Relaxed surfaces of ScTi3N4 (Cmmm)

Miller indices refer to the conventional cell with roughly a = 6.1 Å, b = 8.6 Å, c = 3.0 Å. A slab's termination, or an adsorbate's site, needn't be the most stable one. Unless it was free, the lattice is the bulk crystal's, which may come from another functional.

A (010) slab (8 N, 2 Sc and 6 Ti atoms), relaxed in RPBE with the first 8 atoms held:
16
Lattice="3.0615 0 0 0 6.1381 0 0 0 21.4332" pbc="T T F"
Sc 0 0 9.651
N 1.531 1.587 9.651
Ti 0 3.069 9.651
N 1.531 4.551 9.651
Ti 1.531 1.535 11.817
N 0 3.069 11.782
Ti 1.531 4.604 11.817
N 0 0 11.852
N 0 0 7.429
N 0 3.069 7.449
Ti 1.531 1.56 7.629
Ti 1.531 4.578 7.629
Ti 0 0 13.826
N 1.531 1.463 13.998
Sc 0 3.069 13.952
N 1.531 4.675 13.998

A (010) slab (8 N, 2 Sc and 6 Ti atoms), relaxed in RPBE with the first 8 atoms held:
16
Lattice="3.0615 0 0 0 6.1381 0 0 0 21.4332" pbc="T T F"
N 0 0 6.179
N 0 3.069 6.199
Ti 1.531 1.56 6.379
Ti 1.531 4.578 6.379
Sc 0 0 8.401
N 1.531 1.587 8.401
Ti 0 3.069 8.401
N 1.531 4.551 8.401
Ti 1.531 1.598 10.497
Ti 1.531 4.54 10.497
N 0 0 10.611
N 0 3.069 10.581
Ti 0 0 12.543
N 1.531 1.459 12.733
Sc 0 3.069 12.72
N 1.531 4.679 12.733

A (010) slab (8 N, 2 Sc and 6 Ti atoms), relaxed in RPBE with the first 8 atoms held:
16
Lattice="3.0615 0 0 0 6.1381 0 0 0 21.4332" pbc="T T F"
N 1.531 1.463 6.185
Sc 0 3.069 6.232
N 1.531 4.675 6.185
Ti 0 0 6.357
N 0 0 8.331
Ti 1.531 1.535 8.366
N 0 3.069 8.401
Ti 1.531 4.604 8.366
Sc 0 0 10.49
Ti 0 3.069 10.483
N 1.531 1.58 10.564
N 1.531 4.558 10.564
Ti 1.531 1.557 12.55
Ti 1.531 4.581 12.55
N 0 0 12.746
N 0 3.069 12.727

A (010) slab with CO added as an adsorbate (1 C, 16 N, 1 O, 4 Sc and 12 Ti atoms), relaxed in RPBE with the first 16 atoms held:
34
Lattice="6.1229 0 0 0 6.1381 0 0 0 21.4332" pbc="T T F"
N 1.531 1.463 6.185
N 4.592 1.463 6.185
Sc 0 3.069 6.232
Sc 3.061 3.069 6.232
N 1.531 4.675 6.185
N 4.592 4.675 6.185
Ti 0 0 6.357
Ti 3.061 0 6.357
N 0 0 8.331
N 3.061 0 8.331
Ti 1.531 1.535 8.366
Ti 4.592 1.535 8.366
N 0 3.069 8.401
N 3.061 3.069 8.401
Ti 1.531 4.604 8.366
Ti 4.592 4.604 8.366
Sc 0.012 0.011 10.508
Sc 3.05 0.011 10.508
N 1.53 1.583 10.524
Ti 0.018 3.053 10.514
Ti 3.044 3.053 10.514
N 4.592 4.554 10.549
N 4.592 1.579 10.569
N 1.531 4.553 10.569
Ti 4.592 4.588 12.547
Ti 4.592 1.552 12.561
Ti 1.531 4.579 12.563
Ti 1.531 1.55 12.68
N 3.079 3.081 12.707
N 6.105 3.081 12.707
N 3.082 6.11 12.735
N 6.102 6.111 12.735
C 1.533 1.531 14.872
O 1.534 1.525 16.026

A (010) slab with CO added as an adsorbate (1 C, 16 N, 1 O, 4 Sc and 12 Ti atoms), relaxed in RPBE with the first 16 atoms held:
34
Lattice="6.1229 0 0 0 6.1381 0 0 0 21.4332" pbc="T T F"
N 0 0 6.179
N 3.061 0 6.179
N 0 3.069 6.199
N 3.061 3.069 6.199
Ti 1.531 1.56 6.379
Ti 4.592 1.56 6.379
Ti 1.531 4.578 6.379
Ti 4.592 4.578 6.379
Sc 0 0 8.401
Sc 3.061 0 8.401
N 1.531 1.587 8.401
N 4.592 1.587 8.401
Ti 0 3.069 8.401
Ti 3.061 3.069 8.401
N 1.531 4.551 8.401
N 4.592 4.551 8.401
Ti 1.549 1.602 10.515
Ti 4.574 1.602 10.515
Ti 1.548 4.536 10.514
Ti 4.574 4.536 10.515
N 3.061 0 10.603
N 0 3.069 10.59
N 3.061 3.069 10.579
N 0 6.137 10.601
Ti 0 0 12.532
Ti 3.062 6.137 12.544
N 4.598 1.45 12.713
N 1.524 1.451 12.715
Sc -0.001 3.069 12.729
N 1.525 4.686 12.716
N 4.598 4.687 12.714
Sc 3.063 3.068 12.82
C 3.153 3.042 15.268
O 3.23 3.017 16.416

A (010) slab with CO added as an adsorbate (1 C, 16 N, 1 O, 4 Sc and 12 Ti atoms), relaxed in RPBE with the first 16 atoms held:
34
Lattice="6.1229 0 0 0 6.1381 0 0 0 21.4332" pbc="T T F"
N 0 0 6.179
N 3.061 0 6.179
N 0 3.069 6.199
N 3.061 3.069 6.199
Ti 1.531 1.56 6.379
Ti 4.592 1.56 6.379
Ti 1.531 4.578 6.379
Ti 4.592 4.578 6.379
Sc 0 0 8.401
Sc 3.061 0 8.401
N 1.531 1.587 8.401
N 4.592 1.587 8.401
Ti 0 3.069 8.401
Ti 3.061 3.069 8.401
N 1.531 4.551 8.401
N 4.592 4.551 8.401
Ti 1.501 1.558 10.532
Ti 4.622 1.558 10.531
Ti 1.501 4.579 10.531
Ti 4.622 4.579 10.531
N -0.001 0 10.588
N 3.062 -0.001 10.608
N 0 3.069 10.596
N 3.061 3.069 10.558
Ti 3.061 0 12.552
Ti 0.001 0.001 12.667
N 1.55 1.474 12.708
N 4.573 1.474 12.708
Sc 0 3.069 12.736
Sc 3.061 3.068 12.69
N 1.55 4.663 12.708
N 4.572 4.663 12.708
C 0 0.012 14.89
O 6.122 0.027 16.047
